Relaxed point defects in SrAl2Te4 (Fddd)

Each is one defect in a periodic cell, named by the atoms that it adds and removes. Nearby atoms may have rearranged, and its site needn't be the most stable one. Unless it was free, the lattice is the bulk crystal's, which may come from another functional.

Al in place of one Te atom (Al17Sr8Te31, charge +3), relaxed in r2SCAN+rVV10:
56
Lattice="0 -11.5429 6.9154 0 -11.5429 -6.9154 11.6853 0 6.9154" pbc="T T T"
Te 3.797 -11.445 -3.451
Al 1.243 -11.354 -2.708
Al 5.82 -11.283 -1.676
Sr 2.967 -14.539 -1.602
Te 5.821 -13.407 -0.161
Te 9.595 -11.527 -0.145
Te 3.863 -17.27 0.047
Te 2.027 -11.594 0.03
Te 5.77 -9.344 0.004
Te 0.015 -7.725 0.006
Te 3.762 -5.715 -0.042
Te 0.039 -3.843 -0.043
Al 11.594 -12.78 0.89
Al 5.774 -4.492 1.114
Sr 2.986 -20.093 1.61
Al 5.9 -17.024 1.695
Sr 2.949 -8.562 1.737
Sr 8.615 -8.607 1.651
Al 5.871 -12.728 2.355
Al 0.097 -4.638 2.463
Te 5.848 -19.144 3.275
Te 2.001 -17.264 3.391
Te 11.574 -13.538 3.41
Te 3.821 -11.474 3.414
Te 7.917 -11.46 3.436
Te 5.821 -7.81 3.437
Te 9.634 -5.762 3.443
Te 9.679 -17.238 3.532
Te 5.88 -15.124 3.455
Te 2.073 -5.813 3.618
Te 5.775 -3.825 3.624
Al 5.85 -10.216 4.493
Al 11.66 -18.588 4.669
Al 11.678 -5.949 5.017
Sr 2.983 -14.377 5.079
Sr 8.667 -2.855 5.086
Sr 8.654 -14.357 5.249
Al 5.858 -5.936 5.235
Al 5.811 -18.486 5.789
Al 11.586 -10.101 5.909
Te 11.611 -15.169 6.844
Te 7.83 -17.248 6.939
Te 5.762 -13.641 6.887
Te 1.972 -11.545 6.872
Te 7.886 -5.703 6.894
Te 9.623 -11.461 6.979
Te 5.823 -9.572 7.025
Te 11.636 -19.265 7.21
Al 11.607 -12.827 8.017
Al 5.835 -11.691 8.529
Al 11.639 -17.05 8.65
Sr 8.73 -8.551 8.661
Te 7.702 -11.481 10.34
Te 11.667 -9.348 10.307
Te 11.67 -13.431 10.543
Al 11.658 -11.253 12.036

Al in place of one Te atom (Al17Sr8Te31, charge +5), loosely relaxed in r2SCAN+rVV10:
56
Lattice="0 -11.5429 6.9154 0 -11.5429 -6.9154 11.6853 0 6.9154" pbc="T T T"
Te 3.977 -11.481 -3.498
Te 0.253 -9.378 -3.306
Al 0 -18.52 -2.253
Sr 3.069 -14.388 -1.735
Al 5.885 -11.251 -1.693
Al 0.142 -10.247 -0.769
Te 0.215 -4.001 -0.272
Te 5.955 -13.397 -0.192
Te 0.099 -15.184 -0.141
Te 3.917 -17.227 -0.005
Te 5.931 -9.352 0.022
Te 3.86 -5.734 -0.031
Te 9.95 -11.55 0.098
Te 2.17 -11.548 0.105
Te 0.1 -7.676 0.073
Te 0.045 -19.308 0.218
Al 11.319 -13.508 1.011
Al 0.099 -12.873 1.084
Al 5.881 -4.463 1.062
Al 0.049 -17.07 1.631
Al 5.962 -17.071 1.648
Sr 8.661 -8.376 1.645
Sr 3.137 -20.048 1.707
Sr 3.126 -8.622 1.759
Al 0.119 -5.544 1.875
Al 5.85 -12.829 2.312
Al 10.394 -11.301 2.862
Te 5.95 -19.161 3.278
Te 2.058 -17.272 3.346
Te 9.677 -5.712 3.315
Te 9.726 -17.257 3.427
Te 6.015 -15.178 3.429
Te 0.162 -9.316 3.4
Te 5.911 -7.773 3.449
Te 11.673 -13.442 3.501
Te 7.884 -11.489 3.509
Te 2.09 -5.821 3.525
Te 0.051 -13.478 3.644
Te 3.953 -11.494 3.567
Te 5.874 -3.82 3.578
Al 11.674 -6.751 4.541
Al 5.871 -10.072 4.618
Sr 3.168 -14.499 5.036
Sr 8.727 -3.022 5.077
Sr 8.805 -14.425 5.247
Al 5.922 -5.893 5.232
Al 5.891 -18.504 5.777
Te 7.92 -17.217 6.837
Te 5.918 -13.603 6.872
Te 7.97 -5.75 6.876
Te 9.744 -11.51 7.015
Te 5.979 -9.567 7.129
Al 5.928 -11.723 8.611
Sr 8.837 -8.537 8.675
Te 7.97 -11.457 10.487
Al 10.594 -11.291 11.249

Al in place of one Te atom (Al17Sr8Te31, charge -3), loosely relaxed in r2SCAN+rVV10:
56
Lattice="0 -11.5429 6.9154 0 -11.5429 -6.9154 11.6853 0 6.9154" pbc="T T T"
Al 0.032 -11.45 -5.202
Te 3.857 -11.547 -3.455
Te 0.007 -13.483 -3.441
Al 0.028 -7.341 -2.618
Al 5.861 -11.315 -1.753
Sr 2.867 -14.371 -1.707
Al 0.004 -10.277 -1.142
Te 5.857 -13.435 -0.159
Te 0.055 -3.934 -0.166
Te 9.677 -11.488 -0.061
Te 3.831 -17.305 0.012
Te 5.82 -9.394 0.012
Te 0.038 -7.814 0.005
Te 3.814 -5.779 -0.007
Te 2.066 -11.578 0.098
Al 5.845 -4.527 1.116
Al 0.023 -12.786 1.15
Al 5.845 -17.095 1.688
Sr 2.851 -8.649 1.699
Sr 8.787 -8.609 1.817
Sr 2.776 -20.201 1.882
Al 0.03 -4.308 2.326
Al 5.823 -12.788 2.376
Te 5.885 -19.211 3.281
Te 2.04 -17.222 3.382
Te 9.685 -17.216 3.426
Te 7.88 -11.533 3.425
Al 11.521 -9.656 3.399
Te 5.849 -15.193 3.473
Te 3.818 -11.525 3.508
Te 0.02 -9.358 3.477
Te 5.791 -7.896 3.474
Te 2.026 -5.692 3.489
Te 9.687 -5.699 3.451
Te 5.868 -3.865 3.642
Te 0.041 -13.418 3.673
Al 11.68 -18.484 4.578
Al 5.867 -10.299 4.592
Sr 8.816 -14.351 5.178
Al 0.024 -11.294 5.242
Al 5.83 -5.978 5.234
Sr 2.838 -14.451 5.277
Sr 8.93 -2.909 5.319
Al 5.856 -18.545 5.8
Te 7.876 -17.291 6.908
Te 11.671 -15.16 6.897
Te 5.847 -13.67 6.925
Te 2.056 -11.494 6.879
Te 7.858 -5.786 6.906
Te 11.651 -19.166 7.103
Te 9.646 -11.587 7.066
Te 5.884 -9.652 7.124
Sr 8.887 -8.64 8.581
Al 11.677 -17.034 8.689
Al 5.891 -11.769 8.719
Te 7.886 -11.53 10.421

Al in place of one Te atom (Al17Sr8Te31, charge +2, atomic moments summing to 0.4 μB), relaxed in r2SCAN+rVV10:
56
Lattice="0 -11.5429 6.9154 0 -11.5429 -6.9154 11.6853 0 6.9154" pbc="T T T"
Al 0.015 -11.899 -5.539
Te 3.722 -11.435 -3.446
Al 0.948 -11.058 -3.173
Al 0.013 -5.975 -1.813
Sr 2.901 -14.448 -1.659
Al 5.766 -11.259 -1.686
Al 0.038 -10.287 -0.889
Te 5.819 -13.388 -0.166
Te 0.03 -3.879 -0.167
Te 9.635 -11.448 -0.089
Te 3.853 -17.219 0.028
Te 5.754 -9.329 0.007
Te 0.03 -7.851 -0.007
Te 3.766 -5.724 -0.012
Te 2.085 -11.607 0.157
Al 5.783 -4.475 1.117
Sr 3.01 -20.095 1.52
Sr 8.615 -8.572 1.637
Al 5.89 -17.025 1.688
Sr 2.929 -8.6 1.771
Al 0.08 -4.654 2.313
Al 5.89 -12.725 2.355
Te 5.845 -19.143 3.269
Te 2.012 -17.364 3.409
Te 11.61 -13.628 3.39
Te 7.947 -11.453 3.431
Te 9.688 -17.245 3.494
Te 5.898 -15.123 3.451
Te 3.866 -11.489 3.479
Te 5.822 -7.82 3.455
Te 9.658 -5.812 3.465
Te 2.055 -5.79 3.573
Te 5.788 -3.81 3.632
Al 5.895 -10.219 4.529
Al 11.666 -18.579 4.637
Sr 2.961 -14.451 5.096
Sr 8.707 -14.36 5.237
Al 0.001 -11.296 5.154
Al 5.85 -5.924 5.231
Sr 8.72 -2.883 5.161
Al 5.803 -18.478 5.784
Te 2.08 -11.528 6.788
Te 7.831 -17.235 6.922
Te 11.636 -15.195 6.885
Te 5.775 -13.624 6.899
Te 7.877 -5.73 6.896
Te 9.642 -11.527 7.007
Te 5.891 -9.581 7.058
Te 11.641 -19.262 7.177
Al 11.657 -12.846 8.054
Al 5.784 -11.696 8.596
Al 11.659 -17.089 8.682
Sr 8.772 -8.583 8.673
Te 11.678 -9.38 10.343
Te 7.69 -11.486 10.385
Te 11.659 -13.466 10.572

Al in place of one Te atom (Al17Sr8Te31, charge +4, atomic moments summing to 0.4 μB), relaxed in r2SCAN+rVV10:
56
Lattice="0 -11.5429 6.9154 0 -11.5429 -6.9154 11.6853 0 6.9154" pbc="T T T"
Te 0.096 -13.652 -3.685
Te 3.96 -11.495 -3.483
Te 0.031 -9.398 -3.39
Al 0.054 -6.032 -2.032
Sr 2.991 -14.382 -1.76
Al 5.876 -11.257 -1.681
Al 0.063 -10.245 -0.895
Te 5.887 -13.415 -0.188
Te 0.014 -4 -0.195
Te 0.084 -15.166 -0.142
Te 3.883 -17.268 -0.002
Te 2.118 -11.502 0.047
Te 5.975 -9.365 0.047
Te 0.102 -7.678 0.022
Te 3.868 -5.743 -0.025
Te 9.92 -11.667 0.065
Te 0.059 -19.295 0.225
Al 0.466 -1.519 0.666
Al 0.091 -12.85 1.088
Al 5.888 -4.48 1.087
Al 0.046 -17.055 1.642
Al 5.916 -17.09 1.664
Sr 3.121 -8.635 1.743
Sr 8.754 -8.436 1.739
Sr 3.057 -20.089 1.799
Al 0.043 -5.589 1.896
Al 5.867 -12.859 2.323
Al 10.493 -11.505 2.782
Te 5.919 -19.184 3.294
Te 2.087 -17.202 3.325
Te 9.7 -5.647 3.338
Te 0.138 -9.334 3.372
Te 9.674 -17.339 3.473
Te 5.982 -15.203 3.454
Te 7.923 -11.552 3.468
Te 5.932 -7.81 3.458
Te 2.062 -5.844 3.505
Te 3.967 -11.506 3.552
Te 5.844 -3.839 3.603
Te 0.047 -13.446 3.66
Al 5.906 -10.124 4.619
Al 11.682 -18.562 4.66
Sr 3.116 -14.467 5.103
Sr 8.834 -14.455 5.198
Al 5.891 -5.924 5.238
Sr 8.7 -2.99 5.161
Al 5.913 -18.522 5.802
Te 7.936 -17.245 6.895
Te 5.934 -13.625 6.885
Te 7.925 -5.771 6.893
Te 9.717 -11.527 7.01
Te 5.929 -9.592 7.134
Al 5.916 -11.743 8.627
Sr 8.816 -8.569 8.648
Te 7.949 -11.479 10.488
Al 10.579 -11.268 11.328

Al in place of one Te atom (Al17Sr8Te31, charge -2, atomic moments summing to 0.2 μB), relaxed in r2SCAN+rVV10:
56
Lattice="0 -11.5429 6.9154 0 -11.5429 -6.9154 11.6853 0 6.9154" pbc="T T T"
Te 3.824 -11.51 -3.451
Al 0.022 -7.291 -2.597
Al 5.84 -11.301 -1.751
Sr 2.868 -14.368 -1.723
Te 5.853 -13.418 -0.159
Te 0.044 -3.94 -0.173
Te 9.663 -11.48 -0.057
Te 3.84 -17.279 0.004
Te 5.818 -9.386 0.013
Te 0.029 -7.83 0
Te 3.809 -5.777 0
Te 2.065 -11.573 0.11
Al 5.841 -4.52 1.119
Al 0.018 -12.792 1.162
Sr 2.869 -20.161 1.737
Al 5.856 -17.072 1.684
Al 11.682 -11.516 1.701
Sr 2.867 -8.64 1.72
Sr 8.775 -8.601 1.729
Al 0.029 -4.341 2.316
Al 5.842 -12.77 2.371
Te 5.876 -19.188 3.276
Te 2.035 -17.278 3.388
Te 9.68 -17.222 3.43
Te 7.902 -11.509 3.441
Al 11.644 -9.691 3.437
Te 9.671 -5.756 3.436
Te 5.844 -15.171 3.473
Te 11.68 -13.516 3.472
Te 3.838 -11.525 3.528
Te 0.025 -9.366 3.474
Te 5.817 -7.886 3.467
Te 2.03 -5.699 3.49
Te 5.878 -3.862 3.645
Te 0.036 -13.43 3.68
Al 11.68 -18.488 4.567
Al 5.877 -10.277 4.591
Sr 8.809 -14.36 5.185
Al 0.021 -11.294 5.24
Al 5.845 -5.974 5.234
Sr 2.838 -14.458 5.294
Sr 8.917 -2.921 5.315
Al 5.846 -18.537 5.798
Al 11.666 -10.317 5.857
Te 7.871 -17.278 6.897
Te 11.675 -15.162 6.905
Te 5.838 -13.658 6.932
Te 2.038 -11.497 6.902
Te 7.867 -5.785 6.91
Te 11.662 -19.175 7.091
Te 9.622 -11.595 7.087
Te 5.887 -9.642 7.121
Sr 8.868 -8.63 8.624
Al 11.678 -17.049 8.679
Al 5.864 -11.757 8.72
Te 7.858 -11.524 10.424

Al in place of one Sr atom (Al17Sr7Te32, charge +1), relaxed in r2SCAN+rVV10:
56
Lattice="0 -11.5429 6.9154 0 -11.5429 -6.9154 11.6853 0 6.9154" pbc="T T T"
Te 0.008 -9.64 -3.588
Te 3.841 -11.572 -3.49
Al 5.851 -11.336 -1.787
Sr 2.918 -14.359 -1.661
Al 0.17 -6.041 -1.721
Al 0.215 -10.359 -1.083
Te 5.878 -13.455 -0.176
Te 0.036 -3.895 -0.187
Te 3.918 -5.729 -0.077
Te 2.146 -11.629 0.05
Te 9.669 -11.552 -0.006
Te 5.74 -9.462 0.012
Te 3.784 -17.282 0.05
Te 0.545 -7.935 0.139
Al 0.058 -12.814 1.089
Al 5.951 -4.471 1.124
Sr 2.924 -20.232 1.724
Al 5.878 -17.139 1.651
Al 11.678 -11.743 1.697
Sr 8.684 -8.716 1.688
Al 2.901 -7.372 1.734
Al 5.798 -12.827 2.359
Te 5.887 -19.25 3.257
Te 5.274 -7.948 3.31
Te 2.06 -17.281 3.403
Te 9.608 -17.336 3.419
Te 5.923 -15.243 3.438
Te 3.707 -11.656 3.402
Te 0.139 -9.449 3.436
Te 11.66 -13.651 3.478
Te 7.77 -11.465 3.464
Te 1.92 -5.7 3.531
Te 9.739 -5.928 3.591
Te 5.806 -3.909 3.636
Al 5.628 -10.367 4.531
Al 11.573 -18.672 4.575
Sr 2.933 -14.374 5.121
Sr 8.764 -14.37 5.183
Al 0.01 -11.332 5.232
Al 5.666 -6.055 5.168
Sr 8.766 -2.936 5.18
Al 5.96 -18.686 5.79
Te 7.79 -5.944 6.764
Te 7.918 -17.339 6.945
Te 11.614 -15.232 6.925
Te 5.867 -13.663 6.89
Te 2.013 -11.572 6.942
Te 9.762 -11.464 6.9
Te 5.84 -9.648 7.036
Te 11.646 -19.243 7.106
Al 11.658 -17.13 8.71
Al 5.855 -11.751 8.665
Sr 8.856 -8.717 8.677
Al 11.568 -4.456 9.242
Te 7.871 -11.564 10.362
Te 11.66 -13.45 10.539

Al in place of one Sr atom (Al17Sr7Te32, charge +2, atomic moments summing to 0.6 μB), relaxed in r2SCAN+rVV10:
56
Lattice="0 -11.5429 6.9154 0 -11.5429 -6.9154 11.6853 0 6.9154" pbc="T T T"
Al 0.004 -11.747 -5.199
Te 3.843 -11.579 -3.492
Te 0.056 -9.649 -3.545
Al 5.87 -11.325 -1.818
Sr 2.952 -14.395 -1.692
Al 0.176 -6.037 -1.715
Al 0.263 -10.304 -1.021
Te 5.894 -13.466 -0.234
Te 0.021 -3.901 -0.163
Te 3.925 -5.721 -0.097
Te 3.778 -17.278 0.041
Te 9.664 -11.552 0.033
Te 5.727 -9.469 -0.008
Te 2.166 -11.685 0.175
Te 0.566 -7.909 0.18
Al 5.954 -4.464 1.102
Al 0.001 -12.845 1.161
Al 5.871 -17.133 1.64
Sr 2.926 -20.222 1.724
Sr 8.692 -8.708 1.684
Al 2.902 -7.319 1.734
Al 5.86 -12.85 2.284
Te 5.879 -19.248 3.241
Te 3.691 -11.707 3.278
Te 5.252 -7.924 3.266
Te 2.066 -17.278 3.412
Te 9.603 -17.342 3.428
Te 5.907 -15.23 3.427
Te 11.655 -13.644 3.507
Te 7.738 -11.447 3.479
Te 0.15 -9.456 3.454
Te 9.746 -5.945 3.601
Te 1.912 -5.696 3.554
Te 5.817 -3.91 3.615
Al 5.582 -10.31 4.473
Al 11.566 -18.677 4.592
Sr 2.893 -14.409 5.155
Sr 8.763 -14.384 5.184
Al 5.657 -6.05 5.159
Sr 8.767 -2.956 5.177
Al 5.965 -18.689 5.774
Te 7.778 -5.953 6.755
Te 7.92 -17.342 6.936
Te 11.624 -15.225 6.936
Te 5.869 -13.657 6.861
Te 2.014 -11.577 6.943
Te 9.798 -11.45 6.886
Te 5.799 -9.656 6.995
Te 11.652 -19.244 7.124
Al 5.847 -11.755 8.646
Al 11.662 -17.129 8.723
Sr 8.851 -8.708 8.675
Al 11.564 -4.45 9.266
Te 7.878 -11.559 10.322
Te 11.647 -13.461 10.596
Al 11.678 -11.32 12.177

One interstitial Sr atom (Al64Sr33Te128, charge +2), relaxed in r2SCAN+rVV10:
225
Lattice="11.6853 11.5429 13.8309 11.6853 11.5429 -13.8309 -11.6853 11.5429 13.8309" pbc="T T T"
Te 11.654 13.433 -10.558
Sr 8.761 8.666 -8.638
Al 11.676 12.794 -8.031
Te 5.848 9.422 -6.912
Te 9.652 11.543 -6.894
Te 11.715 15.19 -6.925
Te 7.851 17.302 -6.924
Te 5.943 13.447 -6.779
Al 5.827 7.019 -5.804
Al 5.832 17.574 -5.26
Al 5.899 11.347 -5.174
Sr 8.847 14.441 -5.198
Sr 14.606 14.428 -5.184
Al 11.687 18.563 -4.572
Te 5.79 15.43 -3.647
Te 3.832 11.573 -3.512
Te 11.714 13.672 -3.457
Te 9.641 17.316 -3.473
Te 5.855 19.439 -3.457
Te 7.873 11.567 -3.443
Te 13.709 17.312 -3.442
Te 5.809 7.67 -3.278
Te 17.504 19.201 -3.278
Al 11.674 16.066 -2.348
Sr 2.92 14.427 -1.874
Al 5.86 11.731 -1.781
Sr 2.879 8.628 -1.723
Al 11.696 11.769 -1.683
Sr 2.962 20.228 -1.723
Sr 8.779 20.227 -1.749
Sr 14.568 20.2 -1.733
Sr 20.435 20.219 -1.729
Al 5.942 16.128 -1.118
Te 5.799 9.649 -0.179
Te 17.496 21.196 -0.191
Te 3.821 5.778 0.019
Te 2.019 11.591 -0.001
Te 9.654 11.56 -0.027
Te 5.695 13.693 -0.032
Te 0.144 15.163 -0.032
Te 3.82 17.265 -0.001
Te 7.926 17.327 0.042
Te 15.515 17.324 0.016
Te 11.658 19.438 -0.007
Te 5.863 20.932 0.006
Te 2.021 23.079 0.018
Te 9.646 23.081 0.012
Te -0.024 3.9 0.182
Te 11.657 15.428 0.18
Al -0.026 10.298 1.135
Al 5.867 18.558 1.135
Al 11.688 21.836 1.096
Sr 2.921 2.885 1.735
Al 5.857 5.99 1.675
Sr 14.606 14.428 1.713
Al 17.547 17.536 1.674
Al -0.016 22.867 1.675
Al -0.011 6.007 1.785
Sr 8.765 14.42 1.755
Al 11.674 17.543 1.775
Al 5.853 22.849 1.784
Sr 2.92 14.429 2.107
Al 17.528 21.836 2.332
Al 5.846 10.281 2.356
Al -0.005 18.576 2.356
Te 11.665 13.429 3.277
Te 2.02 5.784 3.44
Te 7.888 11.532 3.429
Te -2.047 17.325 3.428
Te 13.705 17.308 3.432
Te 17.568 19.444 3.444
Te 3.822 23.071 3.44
Te 19.578 23.078 3.415
Te 11.714 25.205 3.442
Te -2.024 5.771 3.473
Te 5.867 7.892 3.454
Te 3.83 11.515 3.524
Te -0.039 13.681 3.491
Te 5.879 15.176 3.491
Te 2.012 17.344 3.524
Te 9.668 17.307 3.476
Te -0.025 20.965 3.454
Te 7.866 23.086 3.472
Te 15.503 23.09 3.463
Te 0.038 9.665 3.649
Te 5.803 19.191 3.649
Te 11.704 21.182 3.622
Al 17.558 24.331 4.519
Al 5.884 12.771 4.598
Al -0.042 16.086 4.598
Al 0.009 5.549 5.13
Al 11.702 17.083 5.135
Sr 14.652 20.164 5.133
Al 5.833 23.308 5.129
Sr 2.961 8.635 5.22
Sr -2.926 8.662 5.187
Sr 2.88 20.222 5.221
Sr 8.768 20.195 5.187
Al 11.677 23.294 5.203
Al -0.001 11.767 5.264
Al 5.842 17.09 5.264
Al 11.672 12.788 5.806
Al 5.851 27.606 5.799
Te 0.013 7.659 6.731
Te 11.721 19.203 6.728
Te 5.828 21.198 6.731
Te 3.811 5.76 6.901
Te 5.87 9.413 6.92
Te -2.034 11.544 6.908
Te 2.015 11.539 6.939
Te 9.653 11.529 6.936
Te 11.708 15.184 6.912
Te -3.812 17.328 6.936
Te 3.827 17.319 6.94
Te 7.876 17.314 6.908
Te 15.494 17.314 6.888
Te -0.029 19.444 6.92
Te 13.706 23.01 6.885
Te 2.03 23.097 6.902
Te 9.675 23.098 6.905
Te 5.811 25.21 6.905
Te 7.874 28.857 6.936
Te 5.878 13.429 7.111
Te -0.035 15.428 7.111
Te 11.583 26.952 7.051
Al 5.833 7.018 8.028
Al 0.009 21.839 8.028
Sr 14.606 25.971 8.087
Al -0.02 11.32 8.598
Sr -2.967 14.433 8.649
Sr 8.809 14.424 8.649
Sr 14.606 14.428 8.634
Al 5.862 17.537 8.599
Al 11.694 22.824 8.57
Sr 8.679 25.959 8.632
Al 5.858 11.31 8.702
Sr 2.921 14.429 8.663
Al -0.016 17.547 8.702
Al 11.627 29.052 8.655
Al -5.86 10.301 9.253
Al 11.7 18.555 9.253
Al 5.84 21.836 9.259
Te -0.034 13.433 10.189
Te 5.877 15.425 10.19
Te 11.736 24.969 10.183
Te -3.819 11.537 10.349
Te 9.66 17.319 10.349
Te 13.693 28.825 10.318
Te -0.023 9.413 10.368
Te -7.88 11.546 10.39
Te 3.822 11.532 10.352
Te 7.865 11.552 10.393
Te 11.715 13.668 10.374
Te -5.873 15.188 10.375
Te -2.024 17.306 10.393
Te 2.021 17.325 10.352
Te 13.722 17.311 10.389
Te 5.865 19.444 10.368
Te 11.672 20.96 10.374
Te 3.818 23.086 10.389
Te 7.886 23.084 10.358
Te 5.813 26.728 10.374
Te 9.653 28.833 10.387
Te 0.022 21.199 10.554
Al -5.839 12.793 11.482
Al 11.681 16.063 11.482
Al 5.853 24.333 11.483
Al 5.828 11.771 12.047
Al 0.014 17.086 12.046
Al 11.666 28.668 12.049
Al 11.702 11.767 12.149
Al -5.861 17.09 12.149
Sr -2.909 20.181 12.102
Sr 2.958 20.2 12.098
Sr 8.748 20.173 12.082
Al 5.831 28.631 12.147
Al -0.013 12.791 12.715
Al 5.855 16.066 12.716
Al 11.583 24.271 12.712
Te 0.03 19.204 13.64
Te 11.727 30.751 13.651
Te 2.028 11.543 13.803
Te 9.668 11.553 13.805
Te 5.821 13.671 13.824
Te 0.021 15.186 13.823
Te -3.828 17.304 13.805
Te 3.814 17.315 13.803
Te 7.881 17.319 13.844
Te 11.663 19.467 13.837
Te 5.869 20.961 13.825
Te 2.011 23.076 13.847
Te 7.872 28.84 13.803
Te 9.6 23.072 13.873
Te -5.82 13.414 14.013
Te 5.869 24.971 14.01
Al 5.839 18.564 14.928
Sr -2.889 14.423 15.543
Sr 2.921 14.429 15.526
Sr 8.731 14.433 15.544
Al -0.021 22.863 15.505
Al 5.853 22.857 15.607
Sr 8.761 25.98 15.585
Al -0.001 18.564 16.163
Te -5.812 15.423 17.104
Te 5.862 26.971 17.108
Te -2.052 17.323 17.244
Te 5.812 15.194 17.273
Te 2.024 17.309 17.294
Te -0.041 20.956 17.276
Te 3.822 23.092 17.264
Te 7.859 23.093 17.307
Te 5.822 19.218 17.454
Al -0.032 16.069 18.348
Al 5.849 17.105 19.034
Sr -2.92 20.191 19.024
Sr 2.875 20.236 18.964
Al 5.825 23.316 18.967
Al 5.855 27.611 19.637
Te 5.806 21.196 20.559
Te 3.821 17.39 20.716
Te -0.007 19.434 20.749
Te 2.033 23.086 20.719
Te 5.82 25.215 20.742
Al 0.014 21.837 21.857
Te 0.032 21.187 24.384
